Relaxed structures from a DFT study of the C11b MoSi2(110) / 11.3 Cl atoms per nm² / C11b MoSi2(110) junction

They can include metastable forms and reference structures, such as a clean host or a free molecule. Learned potentials proposed many of the starting structures, and made any amorphous part.

The stack (Cl8Mo40Si80), relaxed in r2SCAN under constraints:
128
Lattice="9.0347 0 0 4.4961 7.8366 0 0 0 40" pbc="T T F"
Si 1.114 0.645 6.5
Si 5.632 0.645 6.5
Mo 3.383 1.959 6.5
Mo 7.9 1.959 6.5
Si 5.651 3.273 6.5
Si 10.168 3.273 6.5
Si 3.362 4.564 6.5
Si 7.88 4.564 6.5
Mo 5.631 5.877 6.5
Mo 10.148 5.877 6.5
Si 7.899 7.191 6.5
Si 12.417 7.191 6.5
Mo 0 0 8.764
Mo 4.517 0 8.764
Si 2.268 1.314 8.764
Si 6.786 1.314 8.764
Si 4.497 2.604 8.764
Si 9.014 2.604 8.764
Mo 2.248 3.918 8.764
Mo 6.765 3.918 8.764
Si 4.516 5.232 8.764
Si 9.034 5.232 8.764
Si 6.745 6.523 8.764
Si 11.262 6.523 8.764
Si 5.631 0.644 11.05
Si 1.121 0.652 11.03
Mo 3.384 1.964 11.019
Mo 7.9 1.958 11.011
Si 5.651 3.272 11.024
Si 10.162 3.272 11.026
Si 3.369 4.57 11.03
Si 7.879 4.562 11.05
Mo 5.632 5.882 11.019
Mo 10.148 5.876 11.011
Si 7.899 7.19 11.024
Si 12.41 7.19 11.026
Mo 9.028 0.015 13.262
Si 2.282 1.315 13.301
Si 6.79 1.333 13.3
Si 4.5 2.608 13.321
Si 9.016 2.606 13.316
Mo 6.777 3.909 13.279
Mo 11.276 3.934 13.262
Si 4.53 5.233 13.301
Si 9.038 5.251 13.3
Si 6.748 6.526 13.321
Si 11.264 6.524 13.316
Mo 9.025 7.827 13.279
Si 1.118 0.572 15.497
Si 5.677 0.636 15.451
Mo 3.367 1.941 15.469
Si 10.228 3.239 15.521
Si 3.366 4.49 15.497
Si 7.925 4.554 15.451
Mo 5.615 5.859 15.469
Si 12.476 7.157 15.521
Mo 7.918 1.945 15.575
Mo 10.166 5.863 15.575
Si 5.597 3.259 15.789
Si 7.845 7.177 15.789
Cl 3.427 0.562 17.698
Cl 5.675 4.48 17.699
Cl 8.022 1.939 17.936
Cl 10.269 5.858 17.936
Cl 3.951 1.505 21.516
Cl 8.47 1.506 21.523
Cl 6.199 5.424 21.516
Cl 10.718 5.425 21.523
Si 1.667 0.185 23.938
Si 6.184 0.186 23.938
Mo 3.949 1.507 23.906
Mo 8.466 1.507 23.906
Si 1.714 2.828 23.938
Si 6.23 2.829 23.937
Si 3.915 4.103 23.938
Si 8.432 4.104 23.938
Mo 6.197 5.426 23.906
Mo 10.714 5.425 23.906
Si 3.962 6.747 23.938
Si 8.478 6.747 23.938
Si 2.835 0.863 26.153
Si 7.353 0.863 26.153
Si 5.061 2.152 26.153
Si 9.579 2.152 26.153
Mo 2.814 3.467 26.183
Mo 7.331 3.467 26.183
Si 5.083 4.781 26.153
Si 9.601 4.781 26.153
Si 7.309 6.07 26.153
Si 11.827 6.07 26.153
Mo 5.062 7.385 26.183
Mo 9.579 7.385 26.183
Si 1.683 0.196 28.437
Si 6.201 0.196 28.437
Mo 3.948 1.508 28.439
Mo 8.465 1.508 28.439
Si 1.695 2.819 28.437
Si 6.213 2.819 28.437
Si 3.931 4.114 28.437
Si 8.449 4.114 28.437
Mo 6.196 5.426 28.439
Mo 10.713 5.426 28.439
Si 3.944 6.738 28.437
Si 8.461 6.738 28.437
Si 2.833 0.863 30.699
Si 7.351 0.863 30.699
Si 5.062 2.153 30.699
Si 9.579 2.153 30.699
Mo 2.813 3.467 30.699
Mo 7.33 3.467 30.699
Si 5.082 4.781 30.699
Si 9.599 4.781 30.699
Si 7.31 6.072 30.699
Si 11.827 6.072 30.699
Mo 5.061 7.385 30.699
Mo 9.578 7.385 30.699
Si 1.679 0.194 32.963
Si 6.197 0.194 32.963
Mo 3.948 1.508 32.963
Mo 8.465 1.508 32.963
Si 1.699 2.822 32.963
Si 6.216 2.822 32.963
Si 3.927 4.112 32.963
Si 8.445 4.112 32.963
Mo 6.196 5.426 32.963
Mo 10.713 5.426 32.963
Si 3.947 6.74 32.963
Si 8.464 6.74 32.963

The stack (Cl8Mo40Si80), relaxed in r2SCAN under constraints:
128
Lattice="9.0347 0 0 4.4961 7.8366 0 0 0 40" pbc="T T F"
Si 1.114 0.645 6.5
Si 5.632 0.645 6.5
Mo 3.383 1.959 6.5
Mo 7.9 1.959 6.5
Si 5.651 3.273 6.5
Si 10.168 3.273 6.5
Si 3.362 4.564 6.5
Si 7.88 4.564 6.5
Mo 5.631 5.877 6.5
Mo 10.148 5.877 6.5
Si 7.899 7.191 6.5
Si 12.417 7.191 6.5
Mo 0 0 8.764
Mo 4.517 0 8.764
Si 2.268 1.314 8.764
Si 6.786 1.314 8.764
Si 4.497 2.604 8.764
Si 9.014 2.604 8.764
Mo 2.248 3.918 8.764
Mo 6.765 3.918 8.764
Si 4.516 5.232 8.764
Si 9.034 5.232 8.764
Si 6.745 6.523 8.764
Si 11.262 6.523 8.764
Si 1.123 0.649 11.038
Si 5.628 0.647 11.041
Mo 3.383 1.963 11.013
Mo 7.902 1.957 11.013
Si 5.644 3.275 11.025
Si 10.166 3.268 11.03
Si 3.371 4.567 11.038
Si 7.876 4.565 11.041
Mo 5.631 5.882 11.013
Mo 10.15 5.875 11.013
Si 7.893 7.193 11.025
Si 12.414 7.186 11.03
Mo 4.507 0.01 13.264
Si 2.272 1.306 13.328
Si 6.801 1.328 13.282
Si 4.494 2.608 13.328
Si 9.02 2.608 13.308
Mo 2.255 3.908 13.272
Mo 6.755 3.928 13.264
Si 4.52 5.224 13.328
Si 9.049 5.247 13.282
Si 6.742 6.526 13.328
Si 11.268 6.526 13.308
Mo 4.503 7.827 13.272
Si 5.622 0.705 15.417
Si 7.87 4.623 15.417
Si 1.032 0.687 15.548
Mo 7.878 1.966 15.465
Si 3.28 4.605 15.548
Mo 10.126 5.884 15.465
Mo 3.365 1.973 15.558
Si 10.14 3.322 15.556
Mo 5.613 5.891 15.558
Si 12.388 7.24 15.556
Si 5.635 3.283 15.728
Si 7.883 7.202 15.728
Cl 6.731 2.726 17.658
Cl 8.979 6.644 17.658
Cl 3.245 2.009 17.929
Cl 5.493 5.927 17.929
Cl 9.363 3.684 20.741
Cl 11.61 7.602 20.741
Cl 4.871 3.673 20.755
Cl 7.118 7.592 20.755
Mo 4.857 3.678 23.137
Mo 9.372 3.679 23.135
Mo 7.105 7.596 23.137
Mo 11.62 7.598 23.135
Si 4.89 1.082 23.17
Si 9.408 1.082 23.166
Si 2.573 2.358 23.167
Si 7.093 2.356 23.169
Si 7.138 5 23.17
Si 11.656 5 23.166
Si 4.821 6.276 23.167
Si 9.341 6.274 23.169
Si 3.721 0.405 25.384
Si 8.238 0.405 25.382
Mo 1.473 1.72 25.413
Mo 5.99 1.719 25.414
Si 3.742 3.034 25.383
Si 8.26 3.034 25.383
Si 5.969 4.323 25.384
Si 10.486 4.323 25.382
Mo 3.721 5.638 25.413
Mo 8.238 5.638 25.414
Si 5.99 6.952 25.383
Si 10.508 6.953 25.383
Si 4.872 1.072 27.667
Si 9.389 1.072 27.667
Si 2.59 2.367 27.667
Si 7.108 2.367 27.667
Mo 4.855 3.679 27.669
Mo 9.373 3.679 27.669
Si 7.12 4.991 27.667
Si 11.637 4.99 27.667
Si 4.838 6.285 27.667
Si 9.356 6.285 27.667
Mo 7.103 7.597 27.669
Mo 11.621 7.597 27.669
Si 3.721 0.406 29.929
Si 8.238 0.406 29.929
Mo 1.472 1.72 29.929
Mo 5.989 1.72 29.929
Si 3.741 3.034 29.929
Si 8.258 3.034 29.929
Si 5.969 4.324 29.929
Si 10.486 4.324 29.929
Mo 3.72 5.638 29.929
Mo 8.238 5.638 29.929
Si 5.989 6.952 29.929
Si 10.506 6.952 29.929
Si 4.875 1.075 32.193
Si 9.393 1.075 32.193
Si 2.586 2.365 32.193
Si 7.104 2.365 32.193
Mo 4.855 3.679 32.193
Mo 9.372 3.679 32.193
Si 7.123 4.993 32.193
Si 11.641 4.993 32.193
Si 4.834 6.283 32.193
Si 9.352 6.283 32.193
Mo 7.103 7.597 32.193
Mo 11.62 7.597 32.193

The stack (Cl8Mo40Si80), relaxed in r2SCAN under constraints:
128
Lattice="9.0347 0 0 4.4961 7.8366 0 0 0 40" pbc="T T F"
Si 1.114 0.645 6.5
Si 5.632 0.645 6.5
Mo 3.383 1.959 6.5
Mo 7.9 1.959 6.5
Si 5.651 3.273 6.5
Si 10.168 3.273 6.5
Si 3.362 4.564 6.5
Si 7.88 4.564 6.5
Mo 5.631 5.877 6.5
Mo 10.148 5.877 6.5
Si 7.899 7.191 6.5
Si 12.417 7.191 6.5
Mo 0 0 8.764
Mo 4.517 0 8.764
Si 2.268 1.314 8.764
Si 6.786 1.314 8.764
Si 4.497 2.604 8.764
Si 9.014 2.604 8.764
Mo 2.248 3.918 8.764
Mo 6.765 3.918 8.764
Si 4.516 5.232 8.764
Si 9.034 5.232 8.764
Si 6.745 6.523 8.764
Si 11.262 6.523 8.764
Si 1.122 0.647 11.031
Si 5.638 0.648 11.025
Mo 3.386 1.962 11.023
Mo 7.903 1.956 11.017
Si 5.649 3.273 11.028
Si 10.167 3.27 11.023
Si 3.368 4.566 11.035
Si 7.876 4.562 11.041
Mo 5.629 5.878 11.014
Mo 10.149 5.876 11.018
Si 7.893 7.189 11.021
Si 12.415 7.185 11.034
Si 2.268 1.315 13.315
Si 6.797 1.322 13.298
Si 4.503 2.606 13.325
Si 9.016 2.603 13.303
Mo 6.762 3.93 13.277
Mo 11.282 3.922 13.282
Si 4.528 5.221 13.325
Si 9.041 5.237 13.285
Si 6.74 6.522 13.31
Si 11.267 6.521 13.319
Mo 4.507 7.822 13.276
Mo 9.014 7.832 13.261
Si 5.606 0.658 15.47
Mo 7.885 1.949 15.462
Mo 3.37 1.957 15.543
Si 10.153 3.262 15.54
Si 3.346 4.563 15.519
Si 7.895 4.598 15.455
Si 7.895 7.224 15.491
Si 12.434 7.245 15.549
Si 1.05 0.678 15.567
Mo 5.639 5.889 15.565
Mo 10.138 5.891 15.578
Si 5.636 3.255 15.769
Cl 6.722 2.691 17.671
Cl 3.207 1.888 17.942
Cl 5.668 5.962 17.939
Cl 10.174 5.977 17.94
Cl 7.506 2.402 21.503
Cl 5.035 6.15 21.504
Cl 9.541 6.165 21.505
Cl 3.991 1.599 21.773
Si 5.077 1.035 23.676
Si 9.594 1.028 23.904
Mo 7.343 2.333 23.901
Si 9.663 3.612 23.877
Si 11.81 4.881 23.895
Mo 5.071 6.236 23.866
Mo 9.57 6.238 23.88
Si 11.863 7.564 23.926
Mo 2.828 2.341 23.983
Si 5.107 3.632 23.974
Si 7.314 4.903 23.953
Si 7.314 7.529 23.989
Si 1.697 1.687 26.141
Si 6.21 1.684 26.119
Si 3.916 2.969 26.146
Si 8.445 2.975 26.129
Si 3.942 5.606 26.125
Si 8.469 5.605 26.135
Si 10.681 6.906 26.119
Mo 3.95 0.36 26.167
Mo 8.466 0.368 26.162
Mo 6.195 4.294 26.183
Mo 10.702 4.305 26.169
Si 6.168 6.89 26.159
Si 5.064 1.017 28.416
Si 9.581 1.02 28.421
Mo 2.81 2.335 28.427
Mo 7.327 2.328 28.421
Si 5.075 3.642 28.419
Si 9.591 3.643 28.413
Si 7.316 4.938 28.424
Si 11.829 4.941 28.41
Mo 9.58 6.249 28.43
Mo 5.06 6.251 28.426
Si 7.333 7.565 28.404
Si 11.841 7.561 28.41
Mo 3.947 0.372 30.68
Mo 8.465 0.372 30.68
Si 1.699 1.686 30.68
Si 6.216 1.686 30.68
Si 3.927 2.976 30.68
Si 8.444 2.976 30.68
Mo 6.195 4.29 30.68
Mo 10.713 4.29 30.68
Si 3.947 5.604 30.68
Si 8.464 5.604 30.68
Si 6.175 6.895 30.68
Si 10.692 6.895 30.68
Si 5.062 1.017 32.944
Si 9.579 1.017 32.944
Mo 2.813 2.331 32.944
Mo 7.33 2.331 32.944
Si 5.081 3.645 32.944
Si 9.599 3.645 32.944
Si 7.31 4.936 32.944
Si 11.827 4.936 32.944
Mo 5.061 6.249 32.944
Mo 9.578 6.249 32.944
Si 7.329 7.563 32.944
Si 11.847 7.563 32.944

The stack (Cl8Mo40Si80), relaxed in r2SCAN under constraints:
128
Lattice="9.0347 0 0 4.4961 7.8366 0 0 0 40" pbc="T T F"
Si 1.114 0.645 6.5
Si 5.632 0.645 6.5
Mo 3.383 1.959 6.5
Mo 7.9 1.959 6.5
Si 5.651 3.273 6.5
Si 10.168 3.273 6.5
Si 3.362 4.564 6.5
Si 7.88 4.564 6.5
Mo 5.631 5.877 6.5
Mo 10.148 5.877 6.5
Si 7.899 7.191 6.5
Si 12.417 7.191 6.5
Mo 0 0 8.764
Mo 4.517 0 8.764
Si 2.268 1.314 8.764
Si 6.786 1.314 8.764
Si 4.497 2.604 8.764
Si 9.014 2.604 8.764
Mo 2.248 3.918 8.764
Mo 6.765 3.918 8.764
Si 4.516 5.232 8.764
Si 9.034 5.232 8.764
Si 6.745 6.523 8.764
Si 11.262 6.523 8.764
Si 1.114 0.643 11.048
Si 5.629 0.646 11.042
Mo 3.381 1.961 11.01
Mo 7.899 1.962 11.012
Si 5.643 3.273 11.029
Si 10.166 3.27 11.029
Si 3.371 4.566 11.039
Si 7.887 4.57 11.029
Mo 5.633 5.878 11.014
Mo 10.155 5.875 11.018
Si 7.895 7.189 11.022
Si 12.418 7.188 11.023
Mo 4.509 0.009 13.262
Si 2.287 1.305 13.296
Si 6.808 1.324 13.281
Si 4.493 2.606 13.318
Si 9.022 2.608 13.309
Mo 2.259 3.9 13.279
Mo 6.757 3.933 13.258
Si 4.51 5.246 13.328
Si 9.04 5.237 13.302
Si 6.749 6.519 13.331
Si 11.267 6.525 13.314
Mo 4.506 7.83 13.278
Si 1.165 0.641 15.444
Si 5.652 0.655 15.404
Mo 7.882 1.962 15.462
Si 5.694 3.272 15.509
Si 7.864 4.508 15.515
Mo 10.134 5.867 15.463
Mo 3.398 1.95 15.595
Si 10.14 3.317 15.569
Si 3.293 4.575 15.553
Mo 5.622 5.868 15.556
Si 7.901 7.133 15.743
Si 12.359 7.16 15.767
Cl 7.908 0.565 17.655
Cl 8.963 6.563 17.673
Cl 3.501 2.009 17.939
Cl 5.515 5.778 17.935
Cl 4.802 3.608 20.915
Cl 9.305 3.602 20.901
Cl 7.049 7.525 20.909
Cl 11.522 7.489 20.908
Si 4.823 1.003 23.329
Si 9.338 1.002 23.326
Si 2.506 2.278 23.328
Si 7.025 2.275 23.327
Mo 4.79 3.6 23.296
Mo 9.306 3.599 23.296
Si 7.071 4.921 23.328
Si 11.588 4.92 23.329
Si 4.754 6.198 23.328
Si 9.272 6.195 23.329
Mo 7.038 7.518 23.295
Mo 11.552 7.515 23.3
Si 3.653 0.326 25.543
Si 8.172 0.326 25.544
Si 3.675 2.955 25.543
Si 8.193 2.955 25.542
Si 5.902 4.244 25.543
Si 10.419 4.244 25.543
Si 5.924 6.873 25.543
Si 10.441 6.873 25.543
Mo 1.406 1.64 25.573
Mo 5.923 1.641 25.573
Mo 3.654 5.559 25.574
Mo 8.171 5.559 25.573
Si 4.805 0.993 27.827
Si 9.323 0.993 27.827
Si 2.524 2.288 27.827
Si 7.041 2.288 27.827
Mo 4.789 3.6 27.829
Mo 9.306 3.6 27.829
Si 7.054 4.911 27.827
Si 11.571 4.911 27.827
Si 4.772 6.206 27.827
Si 9.289 6.206 27.827
Mo 7.037 7.518 27.829
Mo 11.554 7.518 27.829
Si 3.655 0.327 30.089
Si 8.172 0.327 30.089
Mo 1.406 1.641 30.089
Mo 5.923 1.641 30.089
Si 3.675 2.955 30.089
Si 8.192 2.955 30.089
Si 5.903 4.245 30.089
Si 10.42 4.245 30.089
Mo 3.654 5.559 30.089
Mo 8.171 5.559 30.089
Si 5.923 6.873 30.089
Si 10.44 6.873 30.089
Si 4.809 0.995 32.353
Si 9.327 0.995 32.353
Si 2.52 2.286 32.353
Si 7.038 2.286 32.353
Mo 4.789 3.6 32.353
Mo 9.306 3.6 32.353
Si 7.057 4.914 32.353
Si 11.575 4.914 32.353
Si 4.768 6.204 32.353
Si 9.286 6.204 32.353
Mo 7.037 7.518 32.353
Mo 11.554 7.518 32.353

The stack (Cl8Mo40Si80), relaxed in r2SCAN under constraints:
128
Lattice="9.0347 0 0 4.4961 7.8366 0 0 0 40" pbc="T T F"
Si 1.114 0.645 6.5
Si 5.632 0.645 6.5
Mo 3.383 1.959 6.5
Mo 7.9 1.959 6.5
Si 5.651 3.273 6.5
Si 10.168 3.273 6.5
Si 3.362 4.564 6.5
Si 7.88 4.564 6.5
Mo 5.631 5.877 6.5
Mo 10.148 5.877 6.5
Si 7.899 7.191 6.5
Si 12.417 7.191 6.5
Mo 0 0 8.764
Mo 4.517 0 8.764
Si 2.268 1.314 8.764
Si 6.786 1.314 8.764
Si 4.497 2.604 8.764
Si 9.014 2.604 8.764
Mo 2.248 3.918 8.764
Mo 6.765 3.918 8.764
Si 4.516 5.232 8.764
Si 9.034 5.232 8.764
Si 6.745 6.523 8.764
Si 11.262 6.523 8.764
Si 1.121 0.648 11.025
Si 5.64 0.647 11.03
Mo 3.386 1.956 11.017
Mo 7.903 1.962 11.022
Si 5.65 3.27 11.022
Si 10.167 3.274 11.027
Si 3.36 4.563 11.04
Si 7.886 4.566 11.034
Mo 5.632 5.877 11.017
Mo 10.147 5.879 11.014
Si 7.898 7.186 11.033
Si 12.411 7.189 11.02
Si 2.281 1.322 13.298
Si 6.785 1.316 13.313
Si 4.5 2.604 13.302
Si 9.021 2.607 13.323
Mo 6.765 3.923 13.28
Mo 11.281 3.93 13.275
Si 4.524 5.238 13.285
Si 9.047 5.221 13.322
Si 6.75 6.522 13.317
Si 11.259 6.523 13.307
Mo 4.498 7.833 13.261
Mo 9.025 7.823 13.275
Si 1.089 0.658 15.469
Mo 3.37 1.95 15.462
Mo 7.89 1.961 15.539
Si 5.636 3.263 15.536
Si 3.375 4.598 15.455
Si 7.864 4.566 15.512
Si 7.919 7.246 15.55
Si 12.412 7.226 15.491
Si 5.57 0.675 15.566
Mo 5.621 5.891 15.577
Mo 10.157 5.887 15.56
Si 10.159 3.256 15.764
Cl 2.21 2.684 17.677
Cl 7.742 1.926 17.93
Cl 5.65 5.956 17.935
Cl 10.173 5.952 17.936
Cl 5.353 3.207 20.516
Cl 7.86 7.331 20.512
Cl 12.351 7.292 20.52
Cl 8.884 4.029 20.786
Si 7.808 4.591 22.685
Si 1.081 0.74 22.903
Si 3.225 2.009 22.887
Mo 5.544 3.287 22.911
Si 3.295 4.594 22.915
Si 5.527 5.894 22.933
Mo 7.819 7.224 22.89
Mo 12.317 7.222 22.874
Si 5.578 0.718 22.963
Si 7.782 1.991 22.98
Mo 10.062 3.281 22.989
Si 10.07 5.929 22.995
Si 4.422 0.016 25.143
Si 8.949 0.016 25.134
Si 4.446 2.647 25.137
Si 6.682 3.937 25.128
Si 11.194 3.934 25.148
Si 6.706 6.552 25.127
Mo 2.189 1.316 25.176
Mo 6.697 1.327 25.191
Si 8.975 2.652 25.153
Mo 4.426 5.254 25.169
Mo 8.94 5.261 25.174
Si 11.219 6.568 25.166
Si 1.063 0.679 27.417
Si 5.577 0.682 27.431
Si 3.301 1.977 27.42
Si 7.818 1.978 27.426
Mo 5.565 3.291 27.428
Mo 10.082 3.285 27.434
Si 3.312 4.6 27.427
Si 7.828 4.603 27.423
Si 5.548 5.896 27.416
Si 10.056 5.892 27.41
Mo 7.809 7.208 27.437
Mo 12.329 7.206 27.433
Si 4.43 0.015 29.686
Si 8.947 0.015 29.686
Mo 2.181 1.329 29.686
Mo 6.698 1.329 29.686
Si 4.449 2.642 29.686
Si 8.967 2.642 29.686
Si 6.678 3.933 29.686
Si 11.195 3.933 29.686
Mo 4.429 5.247 29.686
Mo 8.946 5.247 29.686
Si 6.697 6.561 29.686
Si 11.215 6.561 29.686
Si 1.067 0.683 31.95
Si 5.584 0.683 31.95
Si 3.295 1.974 31.95
Si 7.812 1.974 31.95
Mo 5.563 3.288 31.95
Mo 10.081 3.288 31.95
Si 3.315 4.602 31.95
Si 7.832 4.602 31.95
Si 5.543 5.892 31.95
Si 10.06 5.892 31.95
Mo 7.811 7.206 31.95
Mo 12.329 7.206 31.95

The stack (Cl8Mo41Si82), relaxed in r2SCAN under constraints:
131
Lattice="9.0347 0 0 4.4961 7.8366 0 0 0 40" pbc="T T F"
Si 1.114 0.645 6.5
Si 5.632 0.645 6.5
Mo 3.383 1.959 6.5
Mo 7.9 1.959 6.5
Si 5.651 3.273 6.5
Si 10.168 3.273 6.5
Si 3.362 4.564 6.5
Si 7.88 4.564 6.5
Mo 5.631 5.877 6.5
Mo 10.148 5.877 6.5
Si 7.899 7.191 6.5
Si 12.417 7.191 6.5
Mo 0 0 8.764
Mo 4.517 0 8.764
Si 2.268 1.314 8.764
Si 6.786 1.314 8.764
Si 4.497 2.604 8.764
Si 9.014 2.604 8.764
Mo 2.248 3.918 8.764
Mo 6.765 3.918 8.764
Si 4.516 5.232 8.764
Si 9.034 5.232 8.764
Si 6.745 6.523 8.764
Si 11.262 6.523 8.764
Si 1.12 0.647 11.018
Si 5.632 0.648 11.036
Mo 3.385 1.959 11.016
Mo 7.896 1.964 11.023
Si 5.65 3.273 11.034
Si 10.161 3.272 11.022
Si 3.372 4.567 11.025
Si 7.88 4.564 11.048
Mo 5.636 5.874 11.026
Mo 10.145 5.877 11.015
Si 7.896 7.187 11.028
Si 12.412 7.189 11.016
Mo 9.036 0.005 13.247
Si 2.266 1.312 13.276
Si 6.778 1.314 13.308
Si 4.509 2.614 13.315
Si 9.01 2.598 13.316
Mo 2.25 3.921 13.251
Mo 6.769 3.916 13.326
Si 4.527 5.233 13.314
Si 9.031 5.236 13.312
Si 6.761 6.521 13.341
Si 11.266 6.526 13.276
Mo 9.018 7.834 13.284
Si 1.092 0.643 15.466
Si 5.626 0.662 15.51
Mo 3.351 1.982 15.462
Si 10.21 3.281 15.489
Si 3.345 4.571 15.469
Mo 5.601 5.891 15.536
Mo 10.202 5.857 15.493
Si 12.429 7.198 15.454
Mo 7.919 1.941 15.56
Si 7.946 4.505 15.578
Si 5.566 3.241 15.721
Si 7.869 7.311 15.652
Si 8.26 5.969 17.46
Mo 6.763 3.992 17.756
Cl 3.164 1.874 18.032
Cl 8.323 2.145 18.004
Cl 5.153 5.855 17.984
Cl 10.365 5.94 18.09
Si 4.906 2.738 18.96
Cl 5.422 0.981 20.184
Cl 3.644 4.023 20.247
Cl 7.571 4.481 20.247
Cl 1.074 0.457 20.413
Mo 1.045 0.485 22.807
Si 10.021 3.106 22.836
Mo 7.776 4.404 22.847
Si 10.101 5.739 22.777
Si 12.255 6.988 22.812
Mo 5.535 0.53 22.872
Si 3.301 1.798 22.915
Si 7.838 1.815 22.851
Si 5.545 3.096 22.928
Mo 3.313 4.371 22.877
Si 5.557 5.73 22.875
Si 7.782 6.991 22.852
Si 8.917 5.055 25.047
Si 2.141 1.129 25.08
Si 6.664 1.133 25.067
Mo 4.416 2.446 25.119
Mo 8.938 2.446 25.087
Si 2.168 3.762 25.065
Si 6.698 3.769 25.084
Si 4.393 5.05 25.074
Mo 6.665 6.371 25.096
Mo 11.181 6.365 25.07
Si 4.415 7.679 25.051
Si 8.936 7.681 25.068
Mo 1.033 0.489 27.349
Mo 5.555 0.484 27.347
Si 7.818 1.798 27.35
Mo 3.28 4.411 27.348
Mo 7.802 4.407 27.346
Si 10.064 5.718 27.347
Si 12.3 7.014 27.344
Si 3.298 1.8 27.358
Si 5.536 3.095 27.359
Si 10.052 3.096 27.35
Si 5.547 5.721 27.352
Si 7.784 7.013 27.352
Si 2.149 1.134 29.611
Si 6.666 1.134 29.611
Mo 4.417 2.448 29.611
Mo 8.935 2.448 29.611
Si 2.168 3.761 29.611
Si 6.686 3.761 29.611
Si 4.397 5.052 29.611
Si 8.914 5.052 29.611
Mo 6.665 6.366 29.611
Mo 11.183 6.366 29.611
Si 4.416 7.68 29.611
Si 8.934 7.68 29.611
Mo 1.035 0.488 31.875
Mo 5.552 0.488 31.875
Si 3.303 1.802 31.875
Si 7.82 1.802 31.875
Si 5.532 3.093 31.875
Si 10.049 3.093 31.875
Mo 3.283 4.407 31.875
Mo 7.8 4.407 31.875
Si 5.551 5.72 31.875
Si 10.069 5.72 31.875
Si 7.78 7.011 31.875
Si 12.297 7.011 31.875

The stack (Cl8Mo41Si82, net moment 1.1 μB), relaxed in r2SCAN under constraints:
131
Lattice="9.0347 0 0 4.4961 7.8366 0 0 0 40" pbc="T T F"
Si 1.114 0.645 6.5
Si 5.632 0.645 6.5
Mo 3.383 1.959 6.5
Mo 7.9 1.959 6.5
Si 5.651 3.273 6.5
Si 10.168 3.273 6.5
Si 3.362 4.564 6.5
Si 7.88 4.564 6.5
Mo 5.631 5.877 6.5
Mo 10.148 5.877 6.5
Si 7.899 7.191 6.5
Si 12.417 7.191 6.5
Mo 0 0 8.764
Mo 4.517 0 8.764
Si 2.268 1.314 8.764
Si 6.786 1.314 8.764
Si 4.497 2.604 8.764
Si 9.014 2.604 8.764
Mo 2.248 3.918 8.764
Mo 6.765 3.918 8.764
Si 4.516 5.232 8.764
Si 9.034 5.232 8.764
Si 6.745 6.523 8.764
Si 11.262 6.523 8.764
Si 1.121 0.646 11.016
Si 5.632 0.647 11.036
Mo 3.386 1.958 11.018
Mo 7.896 1.963 11.024
Si 5.65 3.271 11.031
Si 10.162 3.271 11.02
Si 3.372 4.566 11.023
Si 7.881 4.563 11.043
Mo 5.637 5.873 11.027
Mo 10.146 5.876 11.016
Si 7.896 7.187 11.027
Si 12.412 7.188 11.015
Mo 0.003 0.003 13.249
Si 2.266 1.309 13.277
Si 6.78 1.312 13.31
Si 4.508 2.61 13.31
Si 9.014 2.598 13.308
Mo 2.25 3.919 13.251
Mo 6.769 3.914 13.326
Si 4.526 5.231 13.311
Si 9.032 5.234 13.307
Si 6.761 6.52 13.339
Si 11.266 6.524 13.274
Mo 9.018 7.832 13.287
Si 12.427 7.194 15.445
Si 1.092 0.645 15.468
Si 5.625 0.653 15.515
Mo 7.914 1.944 15.549
Mo 3.353 1.978 15.461
Si 10.204 3.276 15.49
Si 3.348 4.562 15.466
Mo 10.203 5.85 15.493
Mo 5.601 5.884 15.533
Si 7.951 4.512 15.569
Si 5.57 3.232 15.691
Si 7.866 7.309 15.654
Si 8.303 5.976 17.459
Mo 6.759 3.984 17.756
Cl 3.12 1.905 18.034
Cl 8.146 2.02 18.03
Cl 5.194 5.854 17.999
Cl 10.399 5.932 18.095
Si 4.844 2.755 18.997
Cl 5.363 0.991 20.17
Cl 7.606 4.451 20.242
Cl 3.597 4.054 20.256
Cl 1.075 0.472 20.415
Mo 1.043 0.487 22.81
Si 10.021 3.106 22.842
Mo 7.777 4.403 22.849
Si 10.098 5.74 22.782
Si 12.255 6.99 22.815
Mo 5.533 0.529 22.877
Si 3.299 1.8 22.921
Si 7.834 1.814 22.853
Si 5.542 3.097 22.929
Mo 3.31 4.372 22.882
Si 5.558 5.73 22.874
Si 7.78 6.991 22.852
Si 8.916 5.054 25.049
Si 2.14 1.129 25.082
Si 6.663 1.133 25.069
Mo 4.415 2.447 25.122
Mo 8.936 2.446 25.09
Si 2.167 3.762 25.069
Si 6.696 3.769 25.085
Si 4.393 5.051 25.076
Mo 6.664 6.371 25.097
Mo 11.18 6.365 25.072
Si 4.414 7.679 25.052
Si 8.935 7.682 25.07
Mo 1.032 0.489 27.349
Mo 5.554 0.484 27.347
Mo 3.279 4.412 27.348
Mo 7.802 4.407 27.346
Si 10.064 5.718 27.348
Si 12.3 7.014 27.346
Si 3.297 1.8 27.359
Si 7.818 1.798 27.351
Si 5.536 3.096 27.36
Si 10.052 3.096 27.352
Si 5.546 5.721 27.353
Si 7.784 7.013 27.353
Si 2.149 1.134 29.611
Si 6.666 1.134 29.611
Mo 4.417 2.448 29.611
Mo 8.935 2.448 29.611
Si 2.168 3.761 29.611
Si 6.686 3.761 29.611
Si 4.397 5.052 29.611
Si 8.914 5.052 29.611
Mo 6.665 6.366 29.611
Mo 11.183 6.366 29.611
Si 4.416 7.68 29.611
Si 8.934 7.68 29.611
Mo 1.035 0.488 31.875
Mo 5.552 0.488 31.875
Si 3.303 1.802 31.875
Si 7.82 1.802 31.875
Si 5.532 3.093 31.875
Si 10.049 3.093 31.875
Mo 3.283 4.407 31.875
Mo 7.8 4.407 31.875
Si 5.551 5.72 31.875
Si 10.069 5.72 31.875
Si 7.78 7.011 31.875
Si 12.297 7.011 31.875
